Relaxed structures from a DFT study of the aqueous cleavage of the Ga-P bond of Ga(OH)2(H2O)-PH2 (a cluster model of GaP) by acid hydrolysis with H3O⁺; 3 further explicit waters, hydrolysis

They can include metastable forms and fragments. Learned potentials proposed many of the starting structures.

The reactants' complex (1 Ga, 15 H, 7 O and 1 P atoms, charge +1, singlet), relaxed in B3LYP-D4 in a continuum of water:
24
pbc="F F F"
O -1.284 -1.466 -0.173
Ga -0.107 -0.693 -1.58
O -0.801 1.012 -1.744
O 1.474 -0.336 -0.501
P 0.274 -2.163 -3.331
O 1.302 -1.337 1.913
O -0.784 2.258 0.597
O 1.887 2.195 0.02
O -1.123 -0.023 1.986
H -1.116 -2.401 0.033
H -1.558 1.052 -2.348
H 1.464 -0.767 0.415
H 1.671 0.645 -0.333
H 0.386 -3.284 -2.462
H -1.115 -2.353 -3.574
H 0.477 -0.865 2.169
H 1.988 -1.014 2.517
H -1.291 -0.956 0.705
H -0.921 1.867 -0.314
H -1.36 3.034 0.656
H 2.479 2.313 0.779
H 0.982 2.407 0.353
H -1.854 -0.016 2.622
H -1.067 0.892 1.599

The products' complex (1 Ga, 15 H, 7 O and 1 P atoms, charge +1, singlet), relaxed in B3LYP-D4 in a continuum of water:
24
pbc="F F F"
O 1.382 2.943 -0.05
Ga 0.79 1.306 -0.561
O 0.915 0.629 -2.255
O -1.063 1.047 -0.127
P -1.218 1.243 3.134
O 1.127 -2.329 0.339
O -2.147 -1.093 -1.006
O 1.581 0.129 0.758
O 0.151 -1.933 -2.152
H 1.242 3.614 -0.736
H 1.758 0.847 -2.683
H -1.243 1.1 0.847
H -1.52 0.193 -0.485
H -0.841 0.091 3.869
H -0.264 2.115 3.713
H -2.3 1.615 3.97
H 0.412 -2.663 0.904
H 0.761 -2.326 -0.584
H -1.415 -1.513 -1.525
H -2.853 -0.911 -1.646
H 1.41 -0.886 0.624
H 2.53 0.257 0.931
H 0.507 -1.019 -2.326
H 0.299 -2.458 -2.952

An intermediate (1 Ga, 15 H, 7 O and 1 P atoms, charge +1, singlet), relaxed in B3LYP-D4 in a continuum of water:
24
pbc="F F F"
O -0.603 -0.178 -1.188
Ga -0.179 1.047 0.219
O -1.793 1.476 0.982
O 0.847 2.335 -0.593
P 1.154 -0.263 1.745
O -2.073 -2.112 -0.315
O -2.868 -0.828 1.928
O 1.553 -1.026 -2.333
O 3.048 1.104 -1.598
H 0.223 -0.56 -1.653
H -1.707 2.172 1.651
H 1.046 3.076 0.001
H 2.293 1.64 -1.239
H 1.569 0.415 2.902
H 2.345 -0.755 1.189
H -1.193 -0.96 -0.895
H -2.835 -2.308 -0.882
H -2.454 -1.715 0.515
H -2.534 0.064 1.649
H -3.826 -0.724 2.032
H 2.186 -0.293 -2.102
H 1.907 -1.819 -1.902
H 0.502 -1.407 2.233
H 3.393 1.614 -2.346
